Relaxed point defects in CScZr2N2 (P-3m1)

Each is one defect in a periodic cell, named by the atoms that it adds and removes. Nearby atoms may have rearranged, and its site needn't be the most stable one. Unless it was free, the lattice is the bulk crystal's, which may come from another functional.

Cu in place of one Sc atom (C9CuN18Sc8Zr18), relaxed in r2SCAN:
54
Lattice="9.7618 0 0 -4.8809 8.454 0 4.8809 2.818 7.9711" pbc="T T T"
C 3.248 5.639 0
C 1.626 8.447 0
C 4.879 8.453 0.015
Zr 3.244 1.873 1.341
Zr 6.501 1.875 1.338
Zr 1.625 4.694 1.333
Zr 4.874 4.692 1.338
Zr 8.127 4.692 1.332
Zr -0.003 7.514 1.333
Zr 9.75 1.859 1.37
Zr 3.272 7.525 1.383
Zr 6.485 7.514 1.37
N 1.689 0.975 2.644
N 8.042 0.979 2.625
N 4.869 6.475 2.625
N 9.76 3.748 2.702
N 3.248 3.755 2.694
N 6.505 3.755 2.694
N 1.631 6.577 2.702
N 8.126 6.578 2.702
N -0.005 9.389 2.694
Sc 1.627 2.822 3.985
Sc 4.881 2.818 3.983
Sc 8.141 2.787 3.977
Sc 9.758 5.634 3.985
Sc 3.27 5.671 3.984
Sc 6.484 5.657 3.977
Sc 1.665 8.45 3.984
Sc -1.623 8.452 3.985
Cu 5.349 8.72 4.156
N 3.255 1.879 5.273
N 6.514 1.872 5.268
N 9.754 1.951 5.317
N 1.623 4.693 5.274
N 4.878 4.706 5.268
N 8.128 4.693 5.272
N -0.005 7.514 5.274
N 3.159 7.46 5.341
N 6.567 7.471 5.317
Zr 9.756 3.749 6.624
Zr 3.251 3.759 6.639
Zr 6.507 3.757 6.636
Zr 1.62 6.571 6.628
Zr 4.869 6.594 6.598
Zr 8.125 6.575 6.624
Zr 0 9.39 6.639
Zr 3.264 9.374 6.598
Zr 6.505 9.391 6.625
C 3.255 5.634 7.97
C 6.494 5.634 7.969
C 9.744 5.625 7.964
C 1.626 8.456 7.97
C 4.879 8.453 7.958
C 3.246 11.261 7.969

Cu in place of one Zr atom (C9CuN18Sc9Zr17), relaxed in r2SCAN:
54
Lattice="9.7618 0 0 -4.8809 8.454 0 4.8809 2.818 7.9711" pbc="T T T"
C 3.248 0.009 0.014
C 6.523 0.008 0.014
C 4.886 2.813 0.025
C 0.005 5.627 0.014
C 3.252 5.642 0.025
C 6.519 5.642 0.025
Cu 0.006 1.882 0.7
Zr 4.885 4.699 1.344
Zr 3.212 1.872 1.363
Zr 6.559 1.872 1.363
Zr 1.601 4.664 1.363
Zr 8.17 4.663 1.363
Zr 0.005 7.517 1.359
Zr 3.274 7.562 1.363
Zr 6.497 7.562 1.363
N 3.242 3.75 2.702
N 6.529 3.75 2.702
N 1.63 6.579 2.707
N 4.886 6.597 2.702
N 8.141 6.579 2.708
N 0.005 9.394 2.707
N 9.766 3.882 2.791
N 3.152 9.335 2.789
N 6.618 9.335 2.791
Sc 8.177 2.799 3.947
Sc 11.356 2.799 3.947
Sc 4.886 8.5 3.947
Sc 4.886 2.812 3.99
Sc 3.252 5.643 3.99
Sc 6.519 5.643 3.991
Sc 9.766 5.64 4.003
Sc 1.63 8.456 4.003
Sc 8.141 8.456 4.003
N 3.261 1.883 5.295
N 6.51 1.883 5.295
N 9.766 1.881 5.267
N 1.634 4.7 5.295
N 4.885 4.699 5.273
N 8.136 4.7 5.295
N 3.259 7.514 5.295
N 6.512 7.514 5.295
N 9.767 7.518 5.325
Zr 3.254 3.757 6.633
Zr 6.518 3.756 6.632
Zr 9.767 3.762 6.644
Zr 4.885 6.584 6.632
Zr 3.257 9.395 6.644
Zr 6.514 9.395 6.644
Zr 1.64 6.573 6.651
Zr 8.13 6.573 6.651
Zr 0.004 9.406 6.651
C 3.217 5.663 7.941
C 6.555 5.663 7.941
C 0.005 11.227 7.941

Cu in place of one C atom (C8CuN18Sc9Zr18), relaxed in r2SCAN:
54
Lattice="9.7618 0 0 -4.8809 8.454 0 4.8809 2.818 7.9711" pbc="T T T"
Cu 0.005 0.003 0.002
C 3.257 0.003 0.002
C 6.514 0.003 0.002
C -1.622 2.82 0.001
C 1.631 2.82 0.002
C 4.885 2.821 0.009
C -3.25 5.64 0.001
C 3.259 5.64 0.002
Zr 3.257 1.88 1.335
Zr 6.514 1.881 1.334
Zr 1.639 4.695 1.327
Zr 4.885 4.701 1.334
Zr 8.132 4.695 1.326
Zr 0.004 7.526 1.327
Zr 9.767 1.999 1.438
Zr 3.156 7.458 1.439
Zr 6.615 7.458 1.439
N 3.267 3.755 2.697
N 6.504 3.755 2.696
N 9.766 3.765 2.716
N 1.627 6.575 2.715
N 4.885 6.561 2.723
N 8.144 6.575 2.716
N 0.005 9.405 2.697
N 3.244 9.404 2.723
N 6.527 9.404 2.724
Sc 1.641 2.804 3.988
Sc 4.886 2.821 3.984
Sc 8.13 2.804 3.987
Sc 0.004 5.638 3.987
Sc 3.278 5.639 3.987
Sc 6.494 5.638 3.987
Sc -1.632 8.473 3.988
Sc 1.641 8.473 3.987
Sc 4.885 8.457 3.991
N 3.244 1.873 5.252
N 6.527 1.873 5.251
N 9.767 1.872 5.278
N 1.627 4.702 5.259
N 4.886 4.716 5.251
N 8.144 4.702 5.259
N 0.005 7.512 5.259
N 3.267 7.522 5.277
N 6.505 7.522 5.278
Zr 3.157 3.82 6.536
Zr 6.615 3.819 6.536
Zr 0.005 9.278 6.536
Zr 9.766 3.752 6.648
Zr 1.639 6.582 6.646
Zr 4.886 6.577 6.639
Zr 8.132 6.582 6.648
Zr 3.258 9.397 6.639
Zr 6.514 9.397 6.64
C 4.886 8.457 7.965

Cu in place of one N atom (C9CuN17Sc9Zr18), relaxed in r2SCAN:
54
Lattice="9.7618 0 0 -4.8809 8.454 0 4.8809 2.818 7.9711" pbc="T T T"
C 0 0.008 0.004
C -1.62 2.814 0.004
C 1.62 2.814 0.004
C 4.881 2.829 0.013
C 0 5.633 0.011
C 3.264 5.63 0.013
C 6.498 5.63 0.013
C -1.63 8.456 0.011
C 1.63 8.456 0.011
Zr 3.249 1.865 1.338
Zr 6.513 1.865 1.338
Zr -1.613 4.699 1.338
Zr 1.613 4.699 1.338
Zr 4.881 4.697 1.348
Zr -3.245 7.526 1.338
Zr 0 7.515 1.332
Zr 3.245 7.526 1.338
Zr 9.762 1.879 1.357
N 3.275 3.769 2.697
N 6.487 3.769 2.697
N 9.762 3.774 2.688
N 1.62 6.579 2.7
N 4.881 6.551 2.697
N 8.142 6.579 2.7
N 0 9.385 2.7
N 3.24 9.385 2.688
N 6.522 9.385 2.688
Sc 1.772 2.902 3.896
Sc 7.99 2.902 3.896
Sc 4.881 8.286 3.896
Sc 4.881 2.809 4.004
Sc 0 5.635 3.985
Sc 3.246 5.641 4.004
Sc 6.516 5.641 4.004
Sc -1.628 8.455 3.985
Sc 1.628 8.455 3.985
Cu 9.762 1.879 5.204
N 3.284 1.88 5.269
N 6.478 1.88 5.269
N 1.643 4.722 5.269
N 4.881 4.697 5.288
N 8.118 4.722 5.269
N 0 7.515 5.271
N 3.24 7.488 5.269
N 6.521 7.488 5.269
Zr 3.254 3.757 6.639
Zr 6.508 3.757 6.639
Zr 1.633 6.572 6.628
Zr 4.881 6.576 6.639
Zr 8.129 6.572 6.628
Zr 0 9.401 6.628
Zr 9.762 3.875 6.705
Zr 3.152 9.334 6.705
Zr 6.61 9.334 6.705
